Relaxed structures from a DFT study of the bcc Mo(110) / 45.5 O atoms per nm² / hcp Ru(0001) junction

They can include metastable forms and reference structures, such as a clean host or a free molecule. Learned potentials proposed many of the starting structures, and made any amorphous part.

One of the parted halves (ORu75), relaxed in r2SCAN with the first 30 atoms held:
76
Lattice="8.1495 0 0 1.4341 11.8579 0 0 0 42" pbc="T T F"
Ru 2.597 1.658 32.187
Ru 5.314 1.658 32.187
Ru 8.03 1.658 32.187
Ru 1.254 4.03 32.187
Ru 3.971 4.03 32.187
Ru 6.687 4.03 32.187
Ru 2.628 6.401 32.187
Ru 5.344 6.401 32.187
Ru 8.061 6.401 32.187
Ru 1.284 8.773 32.187
Ru 4.001 8.773 32.187
Ru 6.717 8.773 32.187
Ru 2.658 11.144 32.187
Ru 5.374 11.144 32.187
Ru 8.091 11.144 32.187
Ru 2.585 0.08 34.308
Ru 5.301 0.08 34.308
Ru 8.018 0.08 34.308
Ru 1.242 2.452 34.308
Ru 3.958 2.452 34.308
Ru 6.675 2.452 34.308
Ru 2.615 4.823 34.308
Ru 5.332 4.823 34.308
Ru 8.048 4.823 34.308
Ru 1.272 7.195 34.308
Ru 3.988 7.195 34.308
Ru 6.705 7.195 34.308
Ru 2.645 9.566 34.308
Ru 5.362 9.566 34.308
Ru 8.078 9.566 34.308
O 2.653 11.142 24.766
Ru 2.664 0.141 25.825
Ru 7.93 0.139 25.828
Ru 2.638 9.46 25.826
Ru 5.298 0.071 25.88
Ru 3.937 2.439 25.882
Ru 1.242 2.547 25.899
Ru 6.691 2.452 25.886
Ru 2.62 4.817 25.892
Ru 5.332 4.842 25.893
Ru 8.027 4.801 25.89
Ru 1.281 7.225 25.885
Ru 3.988 7.225 25.885
Ru 6.694 7.187 25.89
Ru 5.415 9.53 25.904
Ru 8.017 9.534 25.905
Ru 2.597 1.647 27.912
Ru 8.03 1.648 27.91
Ru 5.312 1.657 27.936
Ru 1.254 4.043 27.933
Ru 3.972 4.031 27.926
Ru 6.682 4.037 27.928
Ru 2.626 6.403 27.93
Ru 5.344 6.402 27.931
Ru 8.059 6.399 27.93
Ru 1.291 8.777 27.915
Ru 3.991 8.781 27.917
Ru 6.714 8.763 27.936
Ru 5.361 11.156 27.913
Ru 8.103 11.155 27.912
Ru 2.656 11.147 27.981
Ru 2.583 0.081 30.068
Ru 5.301 0.078 30.056
Ru 8.017 0.082 30.069
Ru 3.954 2.45 30.061
Ru 6.675 2.45 30.061
Ru 1.24 2.456 30.078
Ru 2.616 4.825 30.068
Ru 5.328 4.823 30.066
Ru 8.047 4.825 30.067
Ru 1.271 7.2 30.063
Ru 3.986 7.202 30.061
Ru 6.703 7.196 30.07
Ru 2.644 9.569 30.067
Ru 5.362 9.568 30.082
Ru 8.073 9.568 30.081

One of the parted halves (Mo98O42), relaxed in r2SCAN with the first 28 atoms held:
140
Lattice="8.1495 0 0 1.4341 11.8579 0 0 0 42" pbc="T T F"
Mo 1.506 0.423 6.5
Mo 4.519 1.27 6.5
Mo 7.532 2.117 6.5
Mo 2.396 2.964 6.5
Mo 5.409 3.811 6.5
Mo 8.422 4.658 6.5
Mo 3.285 5.505 6.5
Mo 6.298 6.352 6.5
Mo 1.162 7.199 6.5
Mo 4.175 8.046 6.5
Mo 7.188 8.893 6.5
Mo 2.051 9.74 6.5
Mo 5.064 10.587 6.5
Mo 8.077 11.434 6.5
Mo 0 0 8.745
Mo 3.013 0.847 8.745
Mo 6.026 1.694 8.745
Mo 0.889 2.541 8.745
Mo 3.902 3.388 8.745
Mo 6.915 4.235 8.745
Mo 1.779 5.082 8.745
Mo 4.792 5.929 8.745
Mo 7.805 6.776 8.745
Mo 2.668 7.623 8.745
Mo 5.681 8.47 8.745
Mo 8.694 9.317 8.745
Mo 3.558 10.164 8.745
Mo 6.571 11.011 8.745
Mo 1.515 0.433 10.988
Mo 4.52 1.277 10.986
Mo 7.525 2.123 10.993
Mo 2.391 2.971 10.988
Mo 5.401 3.818 10.989
Mo 8.425 4.659 10.996
Mo 3.282 5.504 10.979
Mo 6.291 6.345 11
Mo 1.161 7.195 10.996
Mo 4.165 8.038 10.994
Mo 7.185 8.889 10.988
Mo 2.054 9.74 10.973
Mo 5.072 10.586 10.978
Mo 8.09 11.434 10.97
Mo 3.025 0.844 13.233
Mo 6.043 1.662 13.221
Mo 3.893 3.378 13.242
Mo 2.677 7.569 13.234
Mo 8.714 9.304 13.205
Mo 3.558 10.139 13.219
Mo 6.582 11.006 13.216
Mo 1.463 11.835 13.223
Mo 0.919 2.524 13.267
Mo 6.9 4.214 13.273
Mo 1.766 5.058 13.259
Mo 4.772 5.906 13.268
Mo 7.802 6.745 13.275
Mo 5.682 8.439 13.25
Mo 7.627 1.972 15.4
Mo 5.466 3.699 15.448
Mo 7.229 8.853 15.368
Mo 2.098 9.63 15.359
Mo 5.119 10.54 15.387
Mo 1.623 0.229 15.513
Mo 4.547 1.258 15.498
Mo 2.413 2.871 15.544
Mo 8.418 4.559 15.531
Mo 6.155 6.252 15.531
Mo 1.119 7.212 15.456
Mo 4.154 8.052 15.515
Mo 8.171 11.263 15.465
Mo 3.27 5.407 15.594
O 6.711 4.736 16.738
O 7.536 7.42 16.745
O 6.547 11.583 16.716
O 8.104 0.442 16.758
O 0.649 2.978 16.794
O 1.493 5.72 16.802
O 2.915 1.401 16.899
O 6.094 2.268 16.901
O 4.446 6.553 16.893
O 5.54 9.107 16.87
Mo 2.846 5.738 18.249
Mo 5.87 10.618 18.327
Mo 7.746 1.794 18.374
Mo 3.452 2.495 18.512
Mo 5.824 3.588 18.482
Mo 6.777 8.293 18.453
O 1.273 9.909 18.927
O 3.906 4.444 18.991
O 6.61 0.476 19.339
O 4.07 0.612 19.321
O 1.329 4.901 19.277
O 6.451 5.302 19.266
O 8.216 7.268 19.319
O 2.743 7.394 19.297
O 1.197 0.959 19.421
O 5.411 7.724 19.403
O 4.334 10.1 19.353
Mo 1.184 3.029 19.901
Mo 7.747 10.368 19.944
Mo 2.666 10.657 20.138
Mo 5.471 1.842 20.185
Mo 7.884 5.463 20.277
Mo 1.309 8.391 20.427
Mo 3.935 8.489 20.559
Mo 2.79 1.214 20.873
O 7.72 8.911 21.427
O 9.265 11.288 21.526
O 1.007 6.551 21.589
O 6.609 11.175 21.632
O 5.189 4.153 21.742
O 2.402 4.252 21.681
O 6.577 6.435 21.727
O 3.802 6.683 21.684
O 1.081 1.94 21.911
O 6.533 1.906 21.93
O 7.912 4.267 21.93
Mo 2.703 10.477 22.644
Mo 4.965 0.91 22.944
Mo 3.733 3.241 22.873
Mo 2.385 5.844 22.93
Mo 7.883 10.261 22.936
Mo 5.153 5.744 22.968
Mo 6.567 8.107 22.954
Mo 4.097 8.242 23.05
Mo 7.913 0.808 23.063
Mo 6.418 3.563 23.227
Mo 8.015 5.802 23.225
Mo 1.314 3.66 23.273
Mo 5.42 10.535 23.31
Mo 2.467 1.025 23.436
O 9.367 11.018 24.046
O 7.919 2.526 24.097
O 5.228 2.465 24.211
O 3.761 6.535 24.172
O 6.513 6.5 24.323
O 3.801 9.739 24.259
O 2.507 2.704 24.521
O 6.809 9.485 24.456
O 3.834 0.243 24.568
O 1.212 5.235 24.577

One of the parted halves (O2Ru75), relaxed in r2SCAN with the first 30 atoms held:
77
Lattice="8.1495 0 0 1.4341 11.8579 0 0 0 42" pbc="T T F"
Ru 2.597 1.658 32.187
Ru 5.314 1.658 32.187
Ru 8.03 1.658 32.187
Ru 1.254 4.03 32.187
Ru 3.971 4.03 32.187
Ru 6.687 4.03 32.187
Ru 2.628 6.401 32.187
Ru 5.344 6.401 32.187
Ru 8.061 6.401 32.187
Ru 1.284 8.773 32.187
Ru 4.001 8.773 32.187
Ru 6.717 8.773 32.187
Ru 2.658 11.144 32.187
Ru 5.374 11.144 32.187
Ru 8.091 11.144 32.187
Ru 2.585 0.08 34.308
Ru 5.301 0.08 34.308
Ru 8.018 0.08 34.308
Ru 1.242 2.452 34.308
Ru 3.958 2.452 34.308
Ru 6.675 2.452 34.308
Ru 2.615 4.823 34.308
Ru 5.332 4.823 34.308
Ru 8.048 4.823 34.308
Ru 1.272 7.195 34.308
Ru 3.988 7.195 34.308
Ru 6.705 7.195 34.308
Ru 2.645 9.566 34.308
Ru 5.362 9.566 34.308
Ru 8.078 9.566 34.308
O 5.313 1.644 24.747
O 2.653 11.091 24.742
Ru 2.614 0.091 25.845
Ru 7.978 0.091 25.849
Ru 3.872 2.497 25.819
Ru 6.757 2.502 25.821
Ru 2.635 9.426 25.823
Ru 6.73 11.814 25.823
Ru 1.245 2.541 25.885
Ru 2.631 4.799 25.887
Ru 8.016 4.775 25.884
Ru 5.334 4.899 25.903
Ru 1.284 7.227 25.882
Ru 3.979 7.202 25.881
Ru 6.703 7.186 25.89
Ru 5.423 9.539 25.9
Ru 8.018 9.544 25.902
Ru 2.613 1.659 27.895
Ru 8.015 1.66 27.895
Ru 1.254 4.037 27.938
Ru 3.972 4.015 27.91
Ru 6.684 4.017 27.914
Ru 2.626 6.405 27.931
Ru 5.347 6.408 27.936
Ru 8.06 6.396 27.929
Ru 1.295 8.77 27.917
Ru 3.99 8.773 27.917
Ru 6.715 8.757 27.939
Ru 5.375 11.158 27.902
Ru 8.088 11.159 27.904
Ru 5.312 1.653 27.988
Ru 2.655 11.143 27.965
Ru 2.577 0.078 30.084
Ru 5.301 0.078 30.063
Ru 8.021 0.079 30.085
Ru 3.955 2.449 30.066
Ru 6.675 2.447 30.064
Ru 1.241 2.452 30.068
Ru 2.617 4.819 30.061
Ru 5.328 4.825 30.079
Ru 8.046 4.82 30.061
Ru 1.27 7.196 30.063
Ru 3.988 7.2 30.062
Ru 6.705 7.195 30.071
Ru 2.645 9.572 30.067
Ru 5.363 9.57 30.078
Ru 8.075 9.572 30.076

One of the parted halves (Mo98O43), relaxed in r2SCAN with the first 28 atoms held:
141
Lattice="8.1495 0 0 1.4341 11.8579 0 0 0 42" pbc="T T F"
Mo 1.506 0.423 6.5
Mo 4.519 1.27 6.5
Mo 7.532 2.117 6.5
Mo 2.396 2.964 6.5
Mo 5.409 3.811 6.5
Mo 8.422 4.658 6.5
Mo 3.285 5.505 6.5
Mo 6.298 6.352 6.5
Mo 1.162 7.199 6.5
Mo 4.175 8.046 6.5
Mo 7.188 8.893 6.5
Mo 2.051 9.74 6.5
Mo 5.064 10.587 6.5
Mo 8.077 11.434 6.5
Mo 0 0 8.745
Mo 3.013 0.847 8.745
Mo 6.026 1.694 8.745
Mo 0.889 2.541 8.745
Mo 3.902 3.388 8.745
Mo 6.915 4.235 8.745
Mo 1.779 5.082 8.745
Mo 4.792 5.929 8.745
Mo 7.805 6.776 8.745
Mo 2.668 7.623 8.745
Mo 5.681 8.47 8.745
Mo 8.694 9.317 8.745
Mo 3.558 10.164 8.745
Mo 6.571 11.011 8.745
Mo 1.504 0.416 10.978
Mo 4.512 1.267 10.971
Mo 7.527 2.129 10.982
Mo 2.396 2.968 10.984
Mo 5.407 3.829 10.994
Mo 8.426 4.661 10.975
Mo 3.283 5.512 10.988
Mo 6.294 6.357 11.007
Mo 1.153 7.211 10.997
Mo 4.173 8.035 11.002
Mo 7.178 8.89 10.986
Mo 2.053 9.73 10.986
Mo 5.061 10.583 10.988
Mo 8.074 11.414 10.994
Mo 3.038 0.801 13.207
Mo 6.035 1.686 13.204
Mo 0.909 2.524 13.217
Mo 3.903 3.398 13.205
Mo 6.913 4.264 13.247
Mo 1.777 5.081 13.201
Mo 7.785 6.748 13.244
Mo 1.433 11.829 13.199
Mo 4.78 5.965 13.306
Mo 2.683 7.591 13.268
Mo 5.677 8.462 13.261
Mo 8.71 9.283 13.281
Mo 3.569 10.114 13.257
Mo 6.574 10.998 13.25
Mo 7.512 2.056 15.348
Mo 2.406 2.98 15.346
Mo 1.441 0.246 15.413
Mo 4.632 1.316 15.419
Mo 5.447 3.891 15.448
Mo 7.276 8.802 15.45
Mo 1.197 6.999 15.467
Mo 2.064 9.629 15.483
Mo 8.046 11.378 15.541
Mo 8.432 4.577 15.556
Mo 3.295 5.323 15.594
Mo 6.285 6.454 15.639
Mo 5.091 10.453 15.587
Mo 4.185 8.017 15.672
O 2.774 1.359 16.493
O 8.007 0.582 16.598
O 5.994 2.414 16.718
O 6.793 4.827 16.785
O 2.323 8.02 16.837
O 8.566 9.808 16.76
O 6.326 11.679 16.757
O 5.215 7.277 17.313
O 3.252 5.58 17.678
Mo 8.642 8.013 17.79
Mo 4.44 11.773 17.835
Mo 7.669 3.355 17.998
Mo 2.044 4.042 17.98
Mo 5.144 9.122 18.196
O 2.587 2.175 18.669
O 8.147 11.308 18.816
Mo 4.654 5.033 18.902
O 8.056 1.811 19.026
O 2.879 11.433 19.013
O 8.111 6.632 19.076
O 6.946 8.718 19.091
O 5.083 1.736 19.204
O 6.53 4.339 19.249
O 1.645 9.004 19.181
O 5.409 10.91 19.302
Mo 3.411 9.657 19.647
Mo 3.912 3.087 19.926
Mo 8.314 4.959 20
Mo 1.329 2.796 20.102
Mo 5.451 0.179 20.199
Mo 7.953 0.203 20.167
Mo 8.224 9.905 20.281
O 4.972 5.977 20.539
Mo 6.682 7.078 20.514
O 1.483 5.802 21.53
O 8.177 8.209 21.461
O 1.24 1.107 21.649
O 6.725 1.084 21.562
O 5.225 3.412 21.593
O 2.672 3.496 21.62
O 8.099 3.521 21.613
O 4.055 10.516 21.633
O 6.88 10.602 21.633
O 4.055 1.016 21.704
O 2.891 8.281 21.66
O 5.51 8.309 21.701
O 1.358 10.625 21.656
Mo 5.233 5.296 22.549
Mo 8.019 5.336 22.805
Mo 1.393 7.407 22.799
Mo 4.073 2.586 23.035
Mo 6.697 2.625 23.01
Mo 2.724 5.063 23.007
Mo 7.016 7.638 23.026
Mo 2.666 9.931 22.985
Mo 5.513 9.97 22.959
Mo 2.633 0.126 23.056
Mo 1.206 2.649 23.059
Mo 4.157 7.565 23.075
Mo 5.326 0.402 23.238
Mo 8.116 0.405 23.223
O 6.543 4.445 23.861
O 2.646 3.459 24.197
O 4.12 5.923 24.157
O 2.583 8.346 24.167
O 5.581 8.451 24.242
O 8.222 6.711 24.288
O 5.347 2.015 24.463
O 8.074 2.046 24.453
O 2.639 11.409 24.473
O 5.466 11.404 24.461

One of the parted halves (ORu75), relaxed in r2SCAN with the first 30 atoms held:
76
Lattice="8.1495 0 0 1.4341 11.8579 0 0 0 42" pbc="T T F"
Ru 2.597 1.658 32.187
Ru 5.314 1.658 32.187
Ru 8.03 1.658 32.187
Ru 1.254 4.03 32.187
Ru 3.971 4.03 32.187
Ru 6.687 4.03 32.187
Ru 2.628 6.401 32.187
Ru 5.344 6.401 32.187
Ru 8.061 6.401 32.187
Ru 1.284 8.773 32.187
Ru 4.001 8.773 32.187
Ru 6.717 8.773 32.187
Ru 2.658 11.144 32.187
Ru 5.374 11.144 32.187
Ru 8.091 11.144 32.187
Ru 2.585 0.08 34.308
Ru 5.301 0.08 34.308
Ru 8.018 0.08 34.308
Ru 1.242 2.452 34.308
Ru 3.958 2.452 34.308
Ru 6.675 2.452 34.308
Ru 2.615 4.823 34.308
Ru 5.332 4.823 34.308
Ru 8.048 4.823 34.308
Ru 1.272 7.195 34.308
Ru 3.988 7.195 34.308
Ru 6.705 7.195 34.308
Ru 2.645 9.566 34.308
Ru 5.362 9.566 34.308
Ru 8.078 9.566 34.308
O 2.592 1.655 24.765
Ru 1.155 2.509 25.828
Ru 4.037 2.512 25.825
Ru 4.01 11.83 25.826
Ru 5.353 0.044 25.904
Ru 7.955 0.049 25.905
Ru 6.67 2.446 25.879
Ru 5.308 4.811 25.882
Ru 8.063 4.822 25.885
Ru 2.615 4.919 25.898
Ru 1.25 7.173 25.89
Ru 3.991 7.189 25.891
Ru 6.706 7.212 25.892
Ru 2.653 9.596 25.884
Ru 5.359 9.597 25.885
Ru 8.065 9.557 25.89
Ru 5.3 1.67 27.912
Ru 8.041 1.67 27.912
Ru 1.252 4.019 27.91
Ru 3.969 4.018 27.911
Ru 6.684 4.029 27.935
Ru 2.626 6.415 27.933
Ru 5.345 6.403 27.925
Ru 8.054 6.407 27.928
Ru 1.282 8.77 27.93
Ru 3.998 8.775 27.93
Ru 6.716 8.773 27.931
Ru 2.663 11.148 27.915
Ru 8.086 11.134 27.936
Ru 5.363 11.152 27.916
Ru 2.595 1.66 27.981
Ru 2.583 0.082 30.067
Ru 5.301 0.082 30.082
Ru 8.012 0.082 30.081
Ru 6.673 2.449 30.056
Ru 1.24 2.454 30.069
Ru 3.956 2.453 30.068
Ru 2.613 4.828 30.078
Ru 5.326 4.821 30.061
Ru 8.049 4.821 30.06
Ru 1.27 7.196 30.067
Ru 3.988 7.197 30.067
Ru 6.701 7.194 30.066
Ru 2.644 9.572 30.063
Ru 5.359 9.574 30.061
Ru 8.076 9.567 30.07

One of the parted halves (Mo98O44), relaxed in r2SCAN with the first 28 atoms held:
142
Lattice="8.1495 0 0 1.4341 11.8579 0 0 0 42" pbc="T T F"
Mo 1.506 0.423 6.5
Mo 4.519 1.27 6.5
Mo 7.532 2.117 6.5
Mo 2.396 2.964 6.5
Mo 5.409 3.811 6.5
Mo 8.422 4.658 6.5
Mo 3.285 5.505 6.5
Mo 6.298 6.352 6.5
Mo 1.162 7.199 6.5
Mo 4.175 8.046 6.5
Mo 7.188 8.893 6.5
Mo 2.051 9.74 6.5
Mo 5.064 10.587 6.5
Mo 8.077 11.434 6.5
Mo 0 0 8.745
Mo 3.013 0.847 8.745
Mo 6.026 1.694 8.745
Mo 0.889 2.541 8.745
Mo 3.902 3.388 8.745
Mo 6.915 4.235 8.745
Mo 1.779 5.082 8.745
Mo 4.792 5.929 8.745
Mo 7.805 6.776 8.745
Mo 2.668 7.623 8.745
Mo 5.681 8.47 8.745
Mo 8.694 9.317 8.745
Mo 3.558 10.164 8.745
Mo 6.571 11.011 8.745
Mo 1.502 0.403 10.984
Mo 4.507 1.266 10.991
Mo 7.527 2.112 10.973
Mo 2.397 2.959 10.988
Mo 5.41 3.821 10.978
Mo 8.43 4.652 10.988
Mo 3.298 5.513 10.977
Mo 6.302 6.364 10.983
Mo 1.164 7.208 10.989
Mo 4.174 8.044 11.005
Mo 7.174 8.895 10.996
Mo 2.052 9.732 11
Mo 5.06 10.586 11.007
Mo 8.066 11.42 10.995
Mo 6.01 1.691 13.214
Mo 0.911 2.49 13.198
Mo 3.893 3.434 13.21
Mo 6.93 4.283 13.193
Mo 1.764 5.094 13.211
Mo 7.765 6.772 13.213
Mo 2.708 7.603 13.24
Mo 9.567 11.821 13.231
Mo 3.013 0.8 13.274
Mo 4.78 5.934 13.277
Mo 5.691 8.461 13.271
Mo 8.71 9.297 13.276
Mo 3.556 10.138 13.297
Mo 6.577 11.001 13.253
Mo 7.504 2.203 15.299
Mo 2.339 2.998 15.34
Mo 4.53 1.419 15.394
Mo 8.498 4.579 15.417
Mo 1.167 7.123 15.369
Mo 1.326 0.28 15.489
Mo 5.501 3.88 15.462
Mo 7.197 8.868 15.503
Mo 2.002 9.662 15.489
Mo 3.353 5.399 15.587
Mo 6.398 6.413 15.608
Mo 4.165 8.003 15.555
Mo 5.151 10.505 15.555
Mo 8.041 11.364 15.564
O 2.587 1.4 16.631
O 4.952 0.005 16.726
O 7.768 0.792 16.7
O 8.164 6.05 16.842
O 2.331 8.044 16.803
O 4.976 2.839 17.134
O 3.609 5.354 17.518
Mo 8.621 7.818 17.771
Mo 4.592 11.691 17.831
Mo 6.966 2.627 17.945
Mo 5.584 9.182 18.039
Mo 5.506 4.691 18.181
Mo 3.195 3.574 18.298
O 8.544 11.065 18.863
O 3.22 1.58 18.983
O 4.173 8.625 18.951
O 3.159 11.106 18.995
O 0.371 1.775 19.088
O 7.189 8.67 19.084
O 1.586 8.759 19.086
O 5.889 10.855 19.051
O 5.856 1.596 19.174
O 7.19 4.168 19.157
O 1.705 4.308 19.329
O 5.602 6.179 19.384
O 8.327 6.601 19.411
Mo 0.225 0.03 20.179
Mo 1.865 2.545 20.191
Mo 4.439 2.684 20.16
Mo 2.911 9.572 20.236
Mo 7.268 11.818 20.215
Mo 8.503 9.674 20.375
Mo 8.29 5.031 20.538
Mo 6.792 6.908 20.606
O 1.614 0.926 21.502
O 4.397 0.916 21.534
O 0.487 3.268 21.511
O 3.193 3.473 21.636
O 4.307 10.343 21.611
O 7.107 0.907 21.703
O 5.763 3.357 21.675
O 8.279 8.102 21.713
O 7.079 10.405 21.677
O 1.601 5.745 21.791
O 2.985 8.155 21.797
O 1.687 10.486 21.768
O 5.656 7.91 22.014
Mo 2.966 0.134 22.865
Mo 6.144 4.959 22.944
Mo 3.107 5.004 23.047
Mo 1.492 7.367 23.044
Mo 4.534 2.359 23.085
Mo 1.726 2.674 23.145
Mo 7.295 2.712 23.072
Mo 5.81 9.758 23.084
Mo 0.483 0.212 23.248
Mo 5.661 0.164 23.17
Mo 3.079 9.827 23.154
Mo 4.204 7.232 23.33
Mo 7.252 7.408 23.35
Mo 8.729 5.119 23.565
O 4.591 4.119 24.011
O 8.568 11.249 24.118
O 5.679 6.469 24.25
O 2.857 8.199 24.341
O 0.468 1.829 24.426
O 5.895 1.758 24.354
O 2.034 4.049 24.537
O 7.234 4.19 24.476
O 6.511 8.987 24.521
O 3.301 11.319 24.511
O 8.6 6.742 24.701

One of the parted halves (Ru75), relaxed in r2SCAN with the first 30 atoms held:
75
Lattice="8.1495 0 0 1.4341 11.8579 0 0 0 42" pbc="T T F"
Ru 2.597 1.658 32.187
Ru 5.314 1.658 32.187
Ru 8.03 1.658 32.187
Ru 1.254 4.03 32.187
Ru 3.971 4.03 32.187
Ru 6.687 4.03 32.187
Ru 2.628 6.401 32.187
Ru 5.344 6.401 32.187
Ru 8.061 6.401 32.187
Ru 1.284 8.773 32.187
Ru 4.001 8.773 32.187
Ru 6.717 8.773 32.187
Ru 2.658 11.144 32.187
Ru 5.374 11.144 32.187
Ru 8.091 11.144 32.187
Ru 2.585 0.08 34.308
Ru 5.301 0.08 34.308
Ru 8.018 0.08 34.308
Ru 1.242 2.452 34.308
Ru 3.958 2.452 34.308
Ru 6.675 2.452 34.308
Ru 2.615 4.823 34.308
Ru 5.332 4.823 34.308
Ru 8.048 4.823 34.308
Ru 1.272 7.195 34.308
Ru 3.988 7.195 34.308
Ru 6.705 7.195 34.308
Ru 2.645 9.566 34.308
Ru 5.362 9.566 34.308
Ru 8.078 9.566 34.308
Ru 2.583 0.086 25.891
Ru 5.299 0.083 25.891
Ru 8.016 0.083 25.89
Ru 1.239 2.456 25.891
Ru 3.956 2.454 25.891
Ru 6.673 2.457 25.891
Ru 2.613 4.827 25.891
Ru 5.328 4.828 25.891
Ru 8.046 4.826 25.89
Ru 1.27 7.201 25.891
Ru 3.986 7.199 25.891
Ru 6.704 7.197 25.89
Ru 2.643 9.569 25.89
Ru 5.36 9.571 25.891
Ru 8.075 9.571 25.891
Ru 2.597 1.659 27.928
Ru 5.313 1.659 27.928
Ru 8.03 1.659 27.927
Ru 1.254 4.031 27.928
Ru 3.97 4.03 27.928
Ru 6.687 4.031 27.927
Ru 2.627 6.402 27.927
Ru 5.344 6.402 27.928
Ru 8.06 6.402 27.928
Ru 1.284 8.774 27.928
Ru 4 8.774 27.928
Ru 6.717 8.773 27.927
Ru 2.657 11.145 27.928
Ru 5.374 11.145 27.927
Ru 8.091 11.145 27.928
Ru 2.584 0.081 30.066
Ru 5.301 0.082 30.066
Ru 8.017 0.082 30.066
Ru 1.241 2.453 30.066
Ru 3.957 2.453 30.066
Ru 6.674 2.453 30.066
Ru 2.614 4.824 30.066
Ru 5.33 4.825 30.066
Ru 8.047 4.825 30.066
Ru 1.271 7.196 30.066
Ru 3.988 7.196 30.066
Ru 6.704 7.196 30.066
Ru 2.644 9.568 30.066
Ru 5.361 9.568 30.066
Ru 8.077 9.568 30.066

One of the parted halves (Mo98O42), relaxed in r2SCAN with the first 28 atoms held:
140
Lattice="8.1495 0 0 1.4341 11.8579 0 0 0 42" pbc="T T F"
Mo 1.506 0.423 6.5
Mo 4.519 1.27 6.5
Mo 7.532 2.117 6.5
Mo 2.396 2.964 6.5
Mo 5.409 3.811 6.5
Mo 8.422 4.658 6.5
Mo 3.285 5.505 6.5
Mo 6.298 6.352 6.5
Mo 1.162 7.199 6.5
Mo 4.175 8.046 6.5
Mo 7.188 8.893 6.5
Mo 2.051 9.74 6.5
Mo 5.064 10.587 6.5
Mo 8.077 11.434 6.5
Mo 0 0 8.745
Mo 3.013 0.847 8.745
Mo 6.026 1.694 8.745
Mo 0.889 2.541 8.745
Mo 3.902 3.388 8.745
Mo 6.915 4.235 8.745
Mo 1.779 5.082 8.745
Mo 4.792 5.929 8.745
Mo 7.805 6.776 8.745
Mo 2.668 7.623 8.745
Mo 5.681 8.47 8.745
Mo 8.694 9.317 8.745
Mo 3.558 10.164 8.745
Mo 6.571 11.011 8.745
Mo 1.505 0.403 10.987
Mo 4.513 1.259 11.005
Mo 7.532 2.097 10.966
Mo 2.4 2.95 10.97
Mo 5.411 3.82 10.971
Mo 8.426 4.66 10.966
Mo 3.288 5.515 10.975
Mo 6.296 6.368 10.98
Mo 1.157 7.221 10.981
Mo 4.174 8.05 11.003
Mo 7.176 8.898 10.998
Mo 2.051 9.734 11.015
Mo 5.062 10.587 11.017
Mo 8.076 11.416 11.006
Mo 6.934 4.238 13.133
Mo 1.752 5.102 13.149
Mo 6.017 1.664 13.215
Mo 0.901 2.498 13.171
Mo 3.904 3.422 13.215
Mo 7.772 6.782 13.23
Mo 3.021 0.792 13.298
Mo 4.772 5.939 13.277
Mo 2.666 7.603 13.259
Mo 5.676 8.475 13.276
Mo 8.708 9.308 13.304
Mo 3.57 10.145 13.287
Mo 6.581 10.978 13.308
Mo 1.45 11.814 13.267
Mo 7.566 2.188 15.279
Mo 2.336 3.041 15.26
Mo 4.503 1.32 15.427
Mo 5.493 3.82 15.403
Mo 8.457 4.65 15.372
Mo 6.356 6.214 15.388
Mo 1.227 7.012 15.406
Mo 2.048 9.682 15.529
Mo 1.442 0.324 15.577
Mo 4.208 8.088 15.552
Mo 7.225 8.77 15.563
Mo 8.045 11.419 15.577
Mo 3.289 5.352 15.684
Mo 5.048 10.563 15.667
O 7.828 0.819 16.717
O 2.718 1.723 16.687
O 5.841 7.552 16.806
O 2.401 7.991 16.805
O 8.537 9.78 16.826
O 6.407 11.779 16.833
O 5.092 2.82 17.103
O 3.782 5.27 17.533
Mo 7.086 2.705 17.885
Mo 8.931 8.1 18.049
Mo 3.141 3.307 18.076
Mo 5.431 8.969 18.27
Mo 5.091 11.31 18.264
Mo 5.458 4.606 18.447
O 8.912 11.227 18.91
O 0.458 1.926 19.041
O 3.385 1.525 19.103
O 6.029 1.636 19.119
O 7.306 4.22 19.137
O 7.228 8.667 19.119
O 1.841 4.231 19.156
O 8.632 6.604 19.233
O 2.154 8.869 19.225
O 3.462 11.241 19.34
O 5.691 6.187 19.49
Mo 3.817 9.435 19.942
Mo 4.647 2.753 20.059
Mo 0.492 0.366 20.241
Mo 1.996 2.519 20.219
Mo 8.671 9.69 20.24
Mo 7.533 11.838 20.157
Mo 8.589 5.043 20.449
Mo 7.097 6.95 20.535
O 6 3.424 21.521
O 1.937 10.503 21.55
O 4.734 0.969 21.584
O 3.388 3.44 21.588
O 3.482 8.14 21.635
O 8.679 8.108 21.565
O 7.396 10.468 21.622
O 2.085 5.767 21.653
O 4.682 10.427 21.653
O 1.958 1.095 21.805
O 7.408 1.054 21.801
O 0.718 3.376 21.776
O 6.054 8.179 21.785
Mo 6.209 5.053 22.743
Mo 3.496 5.005 22.918
Mo 1.941 7.356 22.89
Mo 4.809 2.522 22.965
Mo 3.246 9.787 22.981
Mo 6.118 9.853 23.017
Mo 0.602 0.04 23.102
Mo 3.259 0.039 23.144
Mo 7.228 2.787 23.066
Mo 4.755 7.379 23.079
Mo 7.588 7.513 23.119
Mo 5.915 0.198 23.164
Mo 2.086 2.681 23.23
Mo 0.698 5.148 23.189
O 0.609 1.88 24.129
O 4.862 5.752 24.16
O 3.238 8.178 24.182
O 3.501 3.455 24.252
O 7.385 4.362 24.315
O 6.173 8.303 24.299
O 6.046 1.81 24.405
O 8.842 6.688 24.435
O 3.32 11.203 24.467
O 6.101 11.268 24.495
